Relaxed structures from a DFT study of these cases:
- dicarbonyl(methylcyclopentadienyl)(nitrosyl)molybdenum adsorbed on AlN(0001), with NH2 on three in four of the top Al atoms and NH3 on the rest
- the reaction Mo(MeCp)(CO)2(NO) → Mo(MeCp)(CO)(NO)* + CO (Mo(MeCp)(CO)2(NO) = dicarbonyl(methylcyclopentadienyl)(nitrosyl)molybdenum) on AlN(0001), with NH2 on three in four of the top Al atoms and NH3 on the rest
- the reaction N-H* + Mo(MeCp)(CO)2(NO) → N-Mo(CO)2(NO)* + MeCpH (Mo(MeCp)(CO)2(NO) = dicarbonyl(methylcyclopentadienyl)(nitrosyl)molybdenum) on AlN(0001), with NH2 on three in four of the top Al atoms and NH3 on the rest

They can include metastable forms and reference structures, such as a clean host or a free molecule. Learned potentials proposed many of the starting structures, and made any amorphous part.

A slab (Al48C8H43MoN61O3), relaxed in r2SCAN+rVV10 with the first 57 atoms held:
164
Lattice="10.7517 0 0 -5.3759 9.3113 0 0 0 32.5" pbc="T T F"
H 1.787 0.009 6
H -0.886 1.552 6
H 1.786 3.095 6
H 7.163 3.113 6
H 4.49 4.656 6
H 1.787 6.216 6
H 7.163 6.199 6
H -0.885 7.759 6
H 1.787 9.303 6
N 7.169 0.002 7.022
N 4.48 1.552 7.023
N 9.854 1.552 7.022
N 1.793 3.106 7.022
N 7.169 3.103 7.022
N -0.896 4.656 7.023
N 4.478 4.656 7.022
N -3.583 6.209 7.023
N 1.793 6.206 7.022
N -0.897 7.76 7.023
N 4.48 7.759 7.023
N -3.583 9.31 7.023
Al 3.621 0.063 7.587
Al 0.896 1.552 7.617
Al 6.199 1.552 7.587
Al 3.62 3.04 7.587
Al -1.755 3.167 7.587
Al 0.823 4.656 7.587
Al 6.272 4.656 7.617
Al -1.755 6.144 7.587
Al 3.62 6.271 7.587
Al 0.896 7.76 7.617
Al 6.199 7.759 7.587
Al 3.621 9.248 7.587
N 3.584 0 9.482
N 8.96 0 9.482
N 0.896 1.552 9.482
N 6.272 1.552 9.482
N -1.792 3.104 9.482
N 3.584 3.104 9.482
N 0.896 4.656 9.482
N 6.272 4.656 9.482
N -1.792 6.208 9.482
N 3.584 6.208 9.482
N -4.48 7.759 9.482
N 0.896 7.759 9.482
Al 1.792 0 10.07
Al 7.168 0 10.07
Al -0.896 1.552 10.07
Al 4.48 1.552 10.07
Al 1.792 3.104 10.07
Al 7.168 3.104 10.07
Al -0.896 4.656 10.07
Al 4.48 4.656 10.07
Al -3.584 6.208 10.07
Al 1.792 6.208 10.07
Al -0.896 7.759 10.07
Al 4.48 7.759 10.07
N 1.791 0.007 11.946
N 7.163 6.203 11.946
N -0.889 7.757 11.945
N -0.892 1.549 11.952
N 4.48 1.555 11.958
N 1.787 3.103 11.951
N 7.17 3.109 11.952
N -0.894 4.654 11.958
N 4.483 4.651 11.951
N 1.794 6.212 11.951
N 4.477 7.759 11.957
N 1.787 9.31 11.952
Al 8.953 0.004 12.566
Al 0.895 1.554 12.583
Al 6.278 1.557 12.567
Al 3.576 3.107 12.568
Al 8.961 3.096 12.569
Al 0.903 4.661 12.567
Al 6.27 4.653 12.582
Al -1.796 6.211 12.552
Al 3.585 6.198 12.566
Al -4.474 7.763 12.55
Al 0.898 7.759 12.581
Al -1.791 9.305 12.552
N -1.802 6.211 14.427
N -4.472 7.767 14.425
N -1.788 9.299 14.426
N 3.572 9.309 14.45
N 0.895 1.553 14.462
N 6.274 1.567 14.45
N -1.782 3.095 14.455
N 3.565 3.1 14.454
N 0.903 4.674 14.452
N 6.27 4.654 14.461
N 3.597 6.192 14.451
N 0.897 7.759 14.459
Al 4.474 1.546 14.971
Al -0.897 4.664 14.972
Al 4.486 7.758 14.965
Al 1.803 0.003 15.056
Al 7.153 0.007 15.085
Al 9.858 1.536 15.094
Al 1.769 3.111 15.09
Al 7.18 3.114 15.091
Al 4.486 4.632 15.089
Al 1.809 6.226 15.085
Al 7.159 6.213 15.052
Al -0.896 7.75 15.064
N 6.998 0.046 16.922
N 1.877 0.083 16.919
N 9.893 1.374 16.942
N 4.423 1.469 16.904
N 1.584 3.149 16.93
N 7.296 3.227 16.938
N 4.544 4.453 16.933
N -0.926 4.738 16.905
N 7.076 6.237 16.92
N 1.949 6.364 16.926
N -0.864 7.64 16.927
N 4.573 7.751 16.898
H 1.021 0.544 17.226
H 5.216 0.889 17.21
H 3.524 1.022 17.179
H -1.818 4.336 17.221
H 7.093 5.262 17.222
H -0.863 5.739 17.187
H 5.411 7.203 17.173
H -0.029 8.129 17.246
H 4.67 8.728 17.207
H 4.51 2.418 17.276
H -0.141 4.186 17.265
H -2.83 6.627 17.324
H 3.707 7.345 17.269
H 7.182 0.885 17.449
H 9.056 1.107 17.44
H 7.93 2.618 17.433
H 6.426 3.317 17.45
H 1.806 3.993 17.437
H 3.694 4.212 17.423
H 2.574 5.726 17.397
H -1.619 8.134 17.39
H -3.531 8.487 17.37
H 1.953 8.553 17.439
H -0.351 2.078 17.463
H 1.876 2.359 17.491
H 5.062 5.111 17.501
H 1.125 6.478 17.502
H 6.539 6.809 19.113
H 0.474 0.245 19.431
O 2.56 4.696 19.655
O 2.745 9.292 19.851
N 3.157 5.548 20.205
C 6.358 6.869 20.18
H 1.969 0.437 20.333
C 3.211 8.339 20.301
C 0.919 0.148 20.422
H 6.354 4.719 20.786
C -4.558 8.062 20.94
H 0.43 0.855 21.091
C 6.265 5.758 21.067
Mo 4.155 6.785 21.078
C 5.986 7.68 22.291
C 6.032 6.253 22.375
C 2.912 6.798 22.617
H 5.839 8.36 23.118
H 5.936 5.666 23.275
O 2.227 6.786 23.541

A slab (Al48C8H43MoN61O3), relaxed in r2SCAN+rVV10 with the first 57 atoms held:
164
Lattice="10.7517 0 0 -5.3759 9.3113 0 0 0 32.5" pbc="T T F"
H 1.787 0.009 6
H -0.886 1.552 6
H 1.786 3.095 6
H 7.163 3.113 6
H 4.49 4.656 6
H 1.787 6.216 6
H 7.163 6.199 6
H -0.885 7.759 6
H 1.787 9.303 6
N 7.169 0.002 7.022
N 4.48 1.552 7.023
N 9.854 1.552 7.022
N 1.793 3.106 7.022
N 7.169 3.103 7.022
N -0.896 4.656 7.023
N 4.478 4.656 7.022
N -3.583 6.209 7.023
N 1.793 6.206 7.022
N -0.897 7.76 7.023
N 4.48 7.759 7.023
N -3.583 9.31 7.023
Al 3.621 0.063 7.587
Al 0.896 1.552 7.617
Al 6.199 1.552 7.587
Al 3.62 3.04 7.587
Al -1.755 3.167 7.587
Al 0.823 4.656 7.587
Al 6.272 4.656 7.617
Al -1.755 6.144 7.587
Al 3.62 6.271 7.587
Al 0.896 7.76 7.617
Al 6.199 7.759 7.587
Al 3.621 9.248 7.587
N 3.584 0 9.482
N 8.96 0 9.482
N 0.896 1.552 9.482
N 6.272 1.552 9.482
N -1.792 3.104 9.482
N 3.584 3.104 9.482
N 0.896 4.656 9.482
N 6.272 4.656 9.482
N -1.792 6.208 9.482
N 3.584 6.208 9.482
N -4.48 7.759 9.482
N 0.896 7.759 9.482
Al 1.792 0 10.07
Al 7.168 0 10.07
Al -0.896 1.552 10.07
Al 4.48 1.552 10.07
Al 1.792 3.104 10.07
Al 7.168 3.104 10.07
Al -0.896 4.656 10.07
Al 4.48 4.656 10.07
Al -3.584 6.208 10.07
Al 1.792 6.208 10.07
Al -0.896 7.759 10.07
Al 4.48 7.759 10.07
N 1.791 0.007 11.945
N 7.163 6.202 11.945
N -0.889 7.756 11.946
N -0.892 1.549 11.951
N 4.48 1.554 11.957
N 1.787 3.103 11.951
N 7.169 3.109 11.951
N -0.894 4.654 11.959
N 4.484 4.651 11.951
N 1.793 6.212 11.951
N 4.478 7.759 11.958
N 1.787 9.31 11.951
Al -4.472 7.762 12.55
Al 8.953 0.004 12.564
Al 0.896 1.554 12.582
Al 6.277 1.557 12.566
Al 3.576 3.107 12.567
Al 8.96 3.096 12.569
Al 0.902 4.661 12.569
Al 6.271 4.654 12.583
Al -1.798 6.211 12.555
Al 3.584 6.198 12.565
Al 0.897 7.759 12.583
Al -1.791 9.304 12.552
N 6.274 1.567 14.448
N -1.804 6.21 14.43
N 3.595 6.193 14.448
N -4.468 7.766 14.423
N -1.787 9.298 14.426
N 3.572 9.308 14.448
N 0.897 1.553 14.461
N -1.783 3.093 14.454
N 3.564 3.1 14.452
N 0.902 4.675 14.456
N 6.27 4.655 14.463
N 0.898 7.76 14.463
Al 4.474 1.546 14.971
Al -0.9 4.662 14.974
Al 4.491 7.757 14.956
Al 1.804 0.002 15.057
Al 7.153 0.012 15.083
Al 9.86 1.535 15.089
Al 1.77 3.11 15.09
Al 7.178 3.113 15.094
Al 4.485 4.632 15.087
Al 1.809 6.225 15.085
Al 7.159 6.212 15.065
Al -0.897 7.748 15.065
N 7 0.028 16.926
N 1.871 0.085 16.92
N 9.895 1.367 16.937
N 4.423 1.455 16.897
N 1.584 3.147 16.929
N 7.289 3.215 16.937
N 4.519 4.453 16.924
N -0.953 4.745 16.902
N 7.037 6.234 16.929
N 1.955 6.357 16.936
N -0.865 7.632 16.929
N 4.578 7.739 16.885
H 1.017 0.554 17.218
H 5.213 0.872 17.203
H 3.524 1.01 17.176
H -1.852 4.351 17.211
H 7.046 5.265 17.246
H -0.892 5.749 17.179
H 5.42 7.188 17.162
H 3.708 7.322 17.231
H 4.665 8.717 17.194
H 4.52 2.391 17.294
H -0.187 4.194 17.295
H -0.039 8.133 17.252
H 9.043 1.126 17.421
H -0.361 2.086 17.45
H 7.927 2.618 17.443
H 1.769 4.003 17.432
H 3.688 4.137 17.404
H 2.595 5.705 17.37
H -2.915 6.647 17.396
H -1.632 8.111 17.388
H -3.549 8.495 17.381
H 1.928 8.494 17.394
H 7.202 0.839 17.491
H 1.869 2.365 17.504
H 6.426 3.307 17.457
H 5.039 5.074 17.529
H 1.12 6.423 17.504
H 3.041 8.178 19.119
H 0.2 0.171 19.266
O 5.589 2.435 19.661
O -0.726 3.281 19.739
H -4.64 8.044 20.13
N 6.549 2.003 20.18
C 9.25 2.566 20.202
C 3.103 8.417 20.169
C -5.121 9.019 20.252
H 0.894 0.323 20.884
H 1.032 7.997 20.893
C 4.274 8.848 20.852
Mo 7.989 1.28 21.017
C 2.042 8.309 21.113
C 3.926 9.021 22.218
C 2.545 8.684 22.383
C 7.777 2.527 22.534
H 9.977 0.021 23.001
H 1.997 8.69 23.312
O 7.646 3.219 23.443

A slab (Al48C8H43MoN61O3), relaxed in r2SCAN+rVV10 with the first 57 atoms held:
164
Lattice="10.7517 0 0 -5.3759 9.3113 0 0 0 32.5" pbc="T T F"
H 1.787 0.009 6
H -0.886 1.552 6
H 1.786 3.095 6
H 7.163 3.113 6
H 4.49 4.656 6
H 1.787 6.216 6
H 7.163 6.199 6
H -0.885 7.759 6
H 1.787 9.303 6
N 7.169 0.002 7.022
N 4.48 1.552 7.023
N 9.854 1.552 7.022
N 1.793 3.106 7.022
N 7.169 3.103 7.022
N -0.896 4.656 7.023
N 4.478 4.656 7.022
N -3.583 6.209 7.023
N 1.793 6.206 7.022
N -0.897 7.76 7.023
N 4.48 7.759 7.023
N -3.583 9.31 7.023
Al 3.621 0.063 7.587
Al 0.896 1.552 7.617
Al 6.199 1.552 7.587
Al 3.62 3.04 7.587
Al -1.755 3.167 7.587
Al 0.823 4.656 7.587
Al 6.272 4.656 7.617
Al -1.755 6.144 7.587
Al 3.62 6.271 7.587
Al 0.896 7.76 7.617
Al 6.199 7.759 7.587
Al 3.621 9.248 7.587
N 3.584 0 9.482
N 8.96 0 9.482
N 0.896 1.552 9.482
N 6.272 1.552 9.482
N -1.792 3.104 9.482
N 3.584 3.104 9.482
N 0.896 4.656 9.482
N 6.272 4.656 9.482
N -1.792 6.208 9.482
N 3.584 6.208 9.482
N -4.48 7.759 9.482
N 0.896 7.759 9.482
Al 1.792 0 10.07
Al 7.168 0 10.07
Al -0.896 1.552 10.07
Al 4.48 1.552 10.07
Al 1.792 3.104 10.07
Al 7.168 3.104 10.07
Al -0.896 4.656 10.07
Al 4.48 4.656 10.07
Al -3.584 6.208 10.07
Al 1.792 6.208 10.07
Al -0.896 7.759 10.07
Al 4.48 7.759 10.07
N 1.791 0.007 11.946
N 7.163 6.203 11.946
N -0.889 7.757 11.946
N 7.164 -0.001 11.952
N -0.893 1.549 11.951
N 4.481 1.554 11.958
N 1.787 3.103 11.95
N 7.169 3.109 11.952
N -0.895 4.654 11.958
N 4.483 4.652 11.951
N 1.794 6.213 11.95
N 4.478 7.759 11.957
Al 8.953 0.003 12.568
Al 0.895 1.554 12.58
Al 6.278 1.556 12.568
Al 3.576 3.107 12.567
Al 8.96 3.096 12.567
Al 0.903 4.661 12.564
Al 6.271 4.655 12.583
Al -1.798 6.212 12.553
Al 3.585 6.199 12.566
Al -4.475 7.762 12.553
Al 0.899 7.76 12.582
Al -1.792 9.305 12.552
N 0.902 4.672 14.448
N -1.803 6.213 14.429
N 3.597 6.193 14.449
N -4.472 7.767 14.429
N -1.788 9.3 14.428
N 0.895 1.554 14.459
N 6.275 1.565 14.453
N -1.783 3.094 14.451
N 3.564 3.1 14.452
N 6.27 4.656 14.461
N 0.899 7.759 14.461
N 3.572 9.307 14.452
Al 4.475 1.547 14.971
Al -0.898 4.663 14.965
Al 4.487 7.756 14.972
Al 1.801 0.006 15.055
Al 7.155 0.005 15.092
Al 9.858 1.537 15.09
Al 1.768 3.11 15.083
Al 7.178 3.115 15.092
Al 4.485 4.633 15.086
Al 1.809 6.222 15.083
Al 7.16 6.213 15.064
Al -0.894 7.751 15.061
N 1.867 0.06 16.924
N 7.007 0.061 16.934
N 9.897 1.379 16.934
N 4.425 1.471 16.904
N 1.58 3.158 16.928
N 7.312 3.221 16.932
N 4.535 4.451 16.922
N -0.931 4.75 16.897
N 7.058 6.24 16.929
N 1.943 6.345 16.919
N -0.863 7.655 16.929
N 4.569 7.747 16.906
H 1.021 0.54 17.233
H 5.214 0.889 17.218
H 3.531 1.027 17.189
H -1.829 4.361 17.211
H 7.069 5.271 17.246
H -0.86 5.754 17.163
H 5.395 7.183 17.191
H -0.031 8.155 17.243
H 4.68 8.719 17.219
H 4.525 2.419 17.278
H -0.151 4.196 17.264
H 3.695 7.358 17.27
H -3.612 8.437 17.309
H 7.167 0.927 17.427
H 9.062 1.101 17.429
H 7.989 2.641 17.406
H 1.809 4.031 17.385
H 3.7 4.183 17.422
H 2.611 5.768 17.409
H -2.881 6.648 17.379
H -1.628 8.168 17.355
H -0.345 2.078 17.459
H 1.898 2.391 17.506
H 6.473 3.292 17.492
H 5.086 5.059 17.513
H 1.15 6.516 17.522
H 1.97 8.592 17.48
H -1.291 6.606 19.197
H -2.862 8.948 19.263
O 5.56 2.777 19.693
O 1.791 7.87 19.861
H -2.524 5.774 20.151
C -1.641 6.417 20.213
N 5.328 1.775 20.263
C 0.962 8.52 20.327
C -2.605 8.831 20.308
H -0.867 5.874 20.756
C -1.989 7.695 20.902
Mo 4.875 0.258 21.146
H 2.075 1.453 21.188
C 2.536 0.487 21.329
C -1.83 7.974 22.288
C 6.079 0.699 22.649
C -2.359 9.274 22.553
H -1.407 7.299 23.017
H 2.969 0.445 23.517
O 6.749 0.961 23.548

A slab (Al48C8H43MoN61O3), relaxed in r2SCAN+rVV10 with the first 57 atoms held:
164
Lattice="10.7517 0 0 -5.3759 9.3113 0 0 0 32.5" pbc="T T F"
H 1.787 0.009 6
H -0.886 1.552 6
H 1.786 3.095 6
H 7.163 3.113 6
H 4.49 4.656 6
H 1.787 6.216 6
H 7.163 6.199 6
H -0.885 7.759 6
H 1.787 9.303 6
N 7.169 0.002 7.022
N 4.48 1.552 7.023
N 9.854 1.552 7.022
N 1.793 3.106 7.022
N 7.169 3.103 7.022
N -0.896 4.656 7.023
N 4.478 4.656 7.022
N -3.583 6.209 7.023
N 1.793 6.206 7.022
N -0.897 7.76 7.023
N 4.48 7.759 7.023
N -3.583 9.31 7.023
Al 3.621 0.063 7.587
Al 0.896 1.552 7.617
Al 6.199 1.552 7.587
Al 3.62 3.04 7.587
Al -1.755 3.167 7.587
Al 0.823 4.656 7.587
Al 6.272 4.656 7.617
Al -1.755 6.144 7.587
Al 3.62 6.271 7.587
Al 0.896 7.76 7.617
Al 6.199 7.759 7.587
Al 3.621 9.248 7.587
N 3.584 0 9.482
N 8.96 0 9.482
N 0.896 1.552 9.482
N 6.272 1.552 9.482
N -1.792 3.104 9.482
N 3.584 3.104 9.482
N 0.896 4.656 9.482
N 6.272 4.656 9.482
N -1.792 6.208 9.482
N 3.584 6.208 9.482
N -4.48 7.759 9.482
N 0.896 7.759 9.482
Al 1.792 0 10.07
Al 7.168 0 10.07
Al -0.896 1.552 10.07
Al 4.48 1.552 10.07
Al 1.792 3.104 10.07
Al 7.168 3.104 10.07
Al -0.896 4.656 10.07
Al 4.48 4.656 10.07
Al -3.584 6.208 10.07
Al 1.792 6.208 10.07
Al -0.896 7.759 10.07
Al 4.48 7.759 10.07
N 1.788 0.006 11.948
N 1.787 3.1 11.948
N 4.486 4.654 11.948
N 1.791 6.212 11.947
N 7.164 6.203 11.947
N -0.89 7.76 11.947
N 7.166 -0.001 11.953
N -0.894 1.55 11.954
N 4.482 1.554 11.956
N 7.169 3.107 11.954
N -0.896 4.653 11.957
N 4.478 7.761 11.957
Al 8.956 0.003 12.572
Al 0.894 1.553 12.585
Al 6.277 1.555 12.57
Al 3.578 3.109 12.559
Al 8.959 3.098 12.572
Al 0.903 4.658 12.56
Al 6.273 4.654 12.583
Al -1.795 6.211 12.554
Al 3.583 6.201 12.558
Al -4.475 7.759 12.557
Al 0.899 7.76 12.58
Al -1.795 9.308 12.554
N 3.572 3.108 14.437
N 0.905 4.662 14.439
N -1.794 6.212 14.429
N 3.585 6.198 14.436
N -4.473 7.758 14.434
N -1.797 9.308 14.431
N 0.892 1.554 14.466
N 6.272 1.56 14.458
N -1.785 3.098 14.461
N 6.274 4.653 14.462
N 0.9 7.76 14.458
N 3.577 9.307 14.461
Al 4.469 1.552 14.974
Al -0.891 4.666 14.976
Al 4.486 7.749 14.978
Al 1.793 0 15.07
Al 7.155 0.002 15.089
Al 9.857 1.539 15.098
Al 1.783 3.106 15.075
Al 7.176 3.112 15.096
Al 4.483 4.648 15.068
Al -3.582 6.209 15.072
Al 1.8 6.215 15.071
Al -0.897 7.758 15.057
N 1.819 0.023 16.939
N 7.012 0.04 16.933
N 9.89 1.402 16.944
N 4.378 1.578 16.912
N 1.671 3.13 16.936
N 7.271 3.207 16.94
N 4.521 4.537 16.922
N -0.839 4.737 16.914
N 7.12 6.215 16.934
N 1.871 6.299 16.933
N -0.867 7.721 16.918
N 4.512 7.661 16.916
H 0.935 0.447 17.23
H 3.498 1.117 17.201
H 4.397 2.572 17.209
H 0.004 4.224 17.226
H 7.191 5.242 17.235
H -0.798 5.733 17.196
H 5.353 7.126 17.202
H 3.645 7.183 17.222
H -0.075 8.313 17.185
H 5.169 1.068 17.31
H 1.627 2.198 17.333
H -1.688 4.313 17.295
H 5.336 4.984 17.327
H 1.063 6.786 17.308
H -1.666 8.187 17.333
H -3.613 8.397 17.326
H 4.565 8.605 17.302
H 7.162 0.926 17.393
H 9.055 1.09 17.419
H 7.958 2.651 17.428
H 2.458 3.55 17.416
H 3.747 4.974 17.409
H 1.842 5.397 17.395
H -2.837 6.657 17.381
H -0.411 2.103 17.517
H 6.439 3.264 17.512
H 2.03 8.619 17.509
H -2.532 9.14 19.293
H -0.254 7.723 19.389
O 7.748 1.518 19.696
O 3.617 3.534 19.841
N 6.691 1.356 20.188
C -0.768 8.143 20.241
C -1.969 8.893 20.184
C 4.202 2.631 20.251
Mo 5.091 1.018 20.975
C -2.319 9.247 21.525
C -0.375 8.038 21.607
H 2.183 0.494 21.826
H 0.494 7.518 21.981
C -1.339 8.713 22.405
C 5.599 2.039 22.588
O 5.885 2.581 23.563
C -1.364 8.771 23.897
H 3.508 0.358 24.253
H -1.904 7.907 24.292
H -0.357 8.755 24.313

A slab (Al48C8H43MoN61O3), relaxed in r2SCAN+rVV10 with the first 57 atoms held:
164
Lattice="10.7517 0 0 -5.3759 9.3113 0 0 0 32.5" pbc="T T F"
H 1.787 0.009 6
H -0.886 1.552 6
H 1.786 3.095 6
H 7.163 3.113 6
H 4.49 4.656 6
H 1.787 6.216 6
H 7.163 6.199 6
H -0.885 7.759 6
H 1.787 9.303 6
N 7.169 0.002 7.022
N 4.48 1.552 7.023
N 9.854 1.552 7.022
N 1.793 3.106 7.022
N 7.169 3.103 7.022
N -0.896 4.656 7.023
N 4.478 4.656 7.022
N -3.583 6.209 7.023
N 1.793 6.206 7.022
N -0.897 7.76 7.023
N 4.48 7.759 7.023
N -3.583 9.31 7.023
Al 3.621 0.063 7.587
Al 0.896 1.552 7.617
Al 6.199 1.552 7.587
Al 3.62 3.04 7.587
Al -1.755 3.167 7.587
Al 0.823 4.656 7.587
Al 6.272 4.656 7.617
Al -1.755 6.144 7.587
Al 3.62 6.271 7.587
Al 0.896 7.76 7.617
Al 6.199 7.759 7.587
Al 3.621 9.248 7.587
N 3.584 0 9.482
N 8.96 0 9.482
N 0.896 1.552 9.482
N 6.272 1.552 9.482
N -1.792 3.104 9.482
N 3.584 3.104 9.482
N 0.896 4.656 9.482
N 6.272 4.656 9.482
N -1.792 6.208 9.482
N 3.584 6.208 9.482
N -4.48 7.759 9.482
N 0.896 7.759 9.482
Al 1.792 0 10.07
Al 7.168 0 10.07
Al -0.896 1.552 10.07
Al 4.48 1.552 10.07
Al 1.792 3.104 10.07
Al 7.168 3.104 10.07
Al -0.896 4.656 10.07
Al 4.48 4.656 10.07
Al -3.584 6.208 10.07
Al 1.792 6.208 10.07
Al -0.896 7.759 10.07
Al 4.48 7.759 10.07
N 1.791 0.007 11.946
N 7.163 6.203 11.946
N -0.889 7.757 11.946
N -0.893 1.549 11.952
N 4.481 1.554 11.958
N 1.787 3.103 11.95
N 7.169 3.108 11.952
N -0.895 4.654 11.958
N 4.483 4.652 11.951
N 1.794 6.213 11.95
N 4.478 7.759 11.958
N 1.788 9.31 11.952
Al 8.953 0.003 12.568
Al 0.895 1.554 12.58
Al 6.278 1.556 12.569
Al 3.576 3.107 12.567
Al 8.96 3.096 12.567
Al 0.903 4.661 12.564
Al 6.271 4.654 12.583
Al -1.798 6.212 12.552
Al 3.585 6.199 12.566
Al -4.474 7.762 12.553
Al 0.899 7.76 12.582
Al -1.792 9.305 12.552
N 0.902 4.672 14.448
N -1.803 6.212 14.428
N 3.597 6.192 14.449
N -4.471 7.767 14.428
N -1.789 9.3 14.428
N 0.895 1.554 14.459
N 6.275 1.564 14.454
N -1.783 3.094 14.451
N 3.564 3.1 14.452
N 6.27 4.656 14.461
N 0.899 7.759 14.461
N 3.572 9.307 14.453
Al 4.475 1.547 14.972
Al -0.898 4.663 14.965
Al 4.487 7.756 14.972
Al 1.8 0.006 15.054
Al 7.155 0.005 15.093
Al 9.858 1.537 15.09
Al 1.769 3.11 15.083
Al 7.178 3.115 15.092
Al 4.485 4.633 15.087
Al 1.809 6.222 15.083
Al 7.16 6.212 15.063
Al -0.894 7.75 15.06
N 1.866 0.06 16.923
N 7.006 0.061 16.936
N 9.897 1.379 16.935
N 4.425 1.469 16.906
N 1.581 3.158 16.928
N 7.315 3.221 16.932
N 4.536 4.45 16.923
N -0.929 4.751 16.897
N 7.058 6.239 16.928
N 1.943 6.346 16.918
N -0.867 7.654 16.927
N 4.57 7.745 16.905
H 1.02 0.54 17.231
H 5.215 0.889 17.218
H 3.531 1.025 17.189
H -1.827 4.36 17.212
H 7.07 5.27 17.246
H -0.861 5.755 17.163
H 5.396 7.181 17.19
H -0.036 8.153 17.245
H 4.681 8.717 17.221
H 4.523 2.418 17.28
H -0.149 4.199 17.263
H 3.695 7.356 17.269
H -3.613 8.437 17.308
H 7.17 0.928 17.427
H 9.063 1.098 17.429
H 7.991 2.639 17.404
H 1.811 4.027 17.388
H 3.701 4.184 17.422
H 2.611 5.767 17.407
H -2.881 6.648 17.376
H -1.633 8.167 17.351
H -0.348 2.078 17.463
H 1.895 2.387 17.503
H 6.476 3.291 17.493
H 5.088 5.058 17.513
H 1.152 6.517 17.523
H 1.97 8.592 17.482
H -1.335 6.611 19.214
H -2.869 9 19.255
O 5.621 2.757 19.696
O 1.736 7.775 19.869
H -2.635 5.836 20.124
C -1.726 6.438 20.217
N 5.371 1.755 20.259
C 0.935 8.462 20.333
C -2.618 8.881 20.301
H -0.995 5.858 20.783
C -2.037 7.729 20.9
Mo 4.88 0.25 21.143
H 2.118 1.526 21.172
C 2.55 0.547 21.318
C -1.873 8.008 22.286
C 3.012 0.013 22.545
C 6.092 0.658 22.65
H -1.471 7.324 23.018
H 2.977 0.5 23.507
O 6.763 0.898 23.553

A slab (Al48C8H43MoN61O3), relaxed in r2SCAN+rVV10 with the first 57 atoms held:
164
Lattice="10.7517 0 0 -5.3759 9.3113 0 0 0 32.5" pbc="T T F"
H 1.787 0.009 6
H -0.886 1.552 6
H 1.786 3.095 6
H 7.163 3.113 6
H 4.49 4.656 6
H 1.787 6.216 6
H 7.163 6.199 6
H -0.885 7.759 6
H 1.787 9.303 6
N 7.169 0.002 7.022
N 4.48 1.552 7.023
N 9.854 1.552 7.022
N 1.793 3.106 7.022
N 7.169 3.103 7.022
N -0.896 4.656 7.023
N 4.478 4.656 7.022
N -3.583 6.209 7.023
N 1.793 6.206 7.022
N -0.897 7.76 7.023
N 4.48 7.759 7.023
N -3.583 9.31 7.023
Al 3.621 0.063 7.587
Al 0.896 1.552 7.617
Al 6.199 1.552 7.587
Al 3.62 3.04 7.587
Al -1.755 3.167 7.587
Al 0.823 4.656 7.587
Al 6.272 4.656 7.617
Al -1.755 6.144 7.587
Al 3.62 6.271 7.587
Al 0.896 7.76 7.617
Al 6.199 7.759 7.587
Al 3.621 9.248 7.587
N 3.584 0 9.482
N 8.96 0 9.482
N 0.896 1.552 9.482
N 6.272 1.552 9.482
N -1.792 3.104 9.482
N 3.584 3.104 9.482
N 0.896 4.656 9.482
N 6.272 4.656 9.482
N -1.792 6.208 9.482
N 3.584 6.208 9.482
N -4.48 7.759 9.482
N 0.896 7.759 9.482
Al 1.792 0 10.07
Al 7.168 0 10.07
Al -0.896 1.552 10.07
Al 4.48 1.552 10.07
Al 1.792 3.104 10.07
Al 7.168 3.104 10.07
Al -0.896 4.656 10.07
Al 4.48 4.656 10.07
Al -3.584 6.208 10.07
Al 1.792 6.208 10.07
Al -0.896 7.759 10.07
Al 4.48 7.759 10.07
N -0.892 1.55 11.947
N 1.788 3.103 11.949
N 7.161 3.108 11.949
N -0.896 7.759 11.948
N 1.794 0.007 11.951
N 4.477 1.554 11.96
N -0.898 4.657 11.956
N 4.486 4.655 11.95
N 1.792 6.211 11.95
N 7.169 6.202 11.952
N 4.486 7.761 11.952
N 1.789 9.305 11.954
Al 8.964 0.001 12.555
Al 0.896 1.555 12.582
Al 6.273 1.554 12.554
Al 3.576 3.112 12.568
Al 8.954 3.098 12.558
Al 0.897 4.655 12.565
Al 6.272 4.658 12.591
Al -1.794 6.212 12.572
Al 3.589 6.205 12.556
Al -4.467 7.76 12.561
Al 0.887 7.753 12.57
Al -1.792 9.306 12.57
N 6.275 1.542 14.443
N 8.947 3.092 14.429
N 0.893 4.666 14.444
N 3.599 6.212 14.433
N -4.461 7.763 14.435
N 3.58 9.305 14.442
N 0.888 1.559 14.458
N 3.573 3.112 14.451
N 6.272 4.656 14.474
N -1.787 6.217 14.46
N 0.883 7.755 14.451
N -1.782 9.306 14.455
Al 4.482 1.561 14.981
Al -0.907 4.648 14.991
Al 1.807 6.211 15.047
Al 4.502 7.758 14.986
Al 1.787 9.303 14.994
Al 1.792 0.014 15.072
Al 9.851 1.555 15.074
Al 1.773 3.112 15.1
Al 7.168 3.099 15.088
Al 4.477 4.661 15.087
Al -3.582 6.211 15.096
Al -0.893 7.754 15.103
N 1.841 0.2 16.892
N 9.796 1.46 16.935
N 4.403 1.747 16.905
N 1.62 3.25 16.92
N 7.162 3.159 16.928
N -1.004 4.526 16.888
N 4.497 4.603 16.936
N 7.072 6.265 16.948
N 1.957 6.402 16.869
N 4.644 7.823 16.921
N 1.899 9.138 16.919
N -0.992 8.071 16.966
H 2.026 8.079 17.029
H -1.509 8.936 17.034
H 4.512 2.757 17.111
H -1.921 4.114 17.142
H 3.448 1.45 17.169
H -0.264 3.871 17.168
H 5.531 7.329 17.173
H 4.679 8.815 17.216
H 8.074 0.293 17.348
H 1.083 0.693 17.336
H -0.148 1.941 17.323
H 6.32 3.629 17.252
H 1.643 4.18 17.318
H 2.7 5.853 17.28
H 9.024 1.958 17.363
H 7.171 5.356 17.388
H -2.958 6.837 17.374
H 3.865 7.366 17.388
H 6.465 0.014 17.502
H 5.019 1.255 17.544
H 3.677 4.362 17.474
H 5.084 5.226 17.475
H -0.826 5.388 17.456
H 1.146 6.36 17.494
H -3.28 8.783 17.546
H 7.237 2.366 17.555
H 1.909 2.602 17.639
C -0.746 7.677 18.264
O -0.293 6.519 18.461
O 6.789 1.391 19.42
O 2.457 1.85 19.527
C 3.226 0.965 19.617
N 5.875 0.633 19.664
Mo -0.902 8.891 20.073
H 6.315 7.609 20.179
H -2.199 6.062 20.308
C -1.887 6.857 20.97
H -4.437 9.155 21.038
C -4.16 8.103 21.113
H 0.247 6.348 21.349
C -2.702 7.933 21.394
C -0.588 7.009 21.514
H 5.994 7.659 21.913
C -1.89 8.779 22.211
C -0.586 8.213 22.276
H 3.154 0.372 22.699
H 0.252 8.617 22.824
